Relaxed surfaces of Sr5In3 (I4/mcm)

Miller indices refer to the conventional cell with roughly a = 8.6 Å, c = 16.3 Å. A slab's termination, or an adsorbate's site, needn't be the most stable one. Unless it was free, the lattice is the bulk crystal's, which may come from another functional.

A (001) slab (6 In and 10 Sr atoms), relaxed in RPBE with the first 10 atoms held:
16
Lattice="8.9399 0 0 0 8.9399 0 0 0 22.0523" pbc="T T F"
Sr 2.888 1.582 6.516
Sr 7.357 2.888 6.516
Sr 1.582 6.052 6.516
Sr 6.052 7.357 6.516
Sr 0 0 8.892
In 5.505 1.035 8.892
In 1.035 3.435 8.892
Sr 4.47 4.47 8.892
In 7.904 5.505 8.892
In 3.435 7.904 8.892
Sr 2.892 1.577 11.356
Sr 7.362 2.892 11.356
Sr 1.577 6.047 11.356
Sr 6.047 7.362 11.356
In 0 0 12.327
In 4.47 4.47 12.327

A (001) slab with N added as an adsorbate (6 In, 1 N and 10 Sr atoms), relaxed in RPBE with the first 6 atoms held:
17
Lattice="8.9399 0 0 0 8.9399 0 0 0 22.0523" pbc="T T F"
In 0 0 7.234
In 4.47 4.47 7.234
Sr 2.903 1.567 8.219
Sr 7.373 2.903 8.219
Sr 1.567 6.036 8.219
Sr 6.036 7.373 8.219
In 1.064 3.406 10.634
Sr 4.559 4.46 10.654
In 7.849 5.56 10.682
Sr 0.01 8.85 10.653
In 5.564 1.082 10.801
In 3.388 7.845 10.803
N 1.115 3.355 12.912
Sr 6.034 7.378 13.102
Sr 2.787 1.682 13.201
Sr 7.689 2.951 13.176
Sr 1.519 5.721 13.177

A (001) slab with N added as an adsorbate (6 In, 1 N and 10 Sr atoms), relaxed in RPBE with the first 6 atoms held:
17
Lattice="8.9399 0 0 0 8.9399 0 0 0 22.0523" pbc="T T F"
In 0 0 7.234
In 4.47 4.47 7.234
Sr 2.903 1.567 8.219
Sr 7.373 2.903 8.219
Sr 1.567 6.036 8.219
Sr 6.036 7.373 8.219
Sr 0.006 8.896 10.616
In 5.601 1.083 10.684
In 1.033 3.391 10.673
In 3.397 7.95 10.703
Sr 4.383 4.486 10.793
In 7.81 5.564 10.794
N 2.515 3.882 12.262
Sr 2.915 1.722 13.104
Sr 7.41 2.866 13.076
Sr 1.615 5.913 13.064
Sr 6.061 7.497 13.073

A (001) slab (6 In and 10 Sr atoms), relaxed in RPBE with the first 6 atoms held:
16
Lattice="8.9399 0 0 0 8.9399 0 0 0 22.0523" pbc="T T F"
In 0 0 7.234
In 4.47 4.47 7.234
Sr 2.903 1.567 8.219
Sr 7.373 2.903 8.219
Sr 1.567 6.036 8.219
Sr 6.036 7.373 8.219
Sr 0 0 10.626
Sr 4.47 4.47 10.636
In 5.54 1.072 10.719
In 1.072 3.4 10.72
In 7.868 5.54 10.72
In 3.4 7.868 10.72
Sr 2.896 1.557 13.054
Sr 7.383 2.895 13.054
Sr 1.557 6.045 13.055
Sr 6.044 7.383 13.054
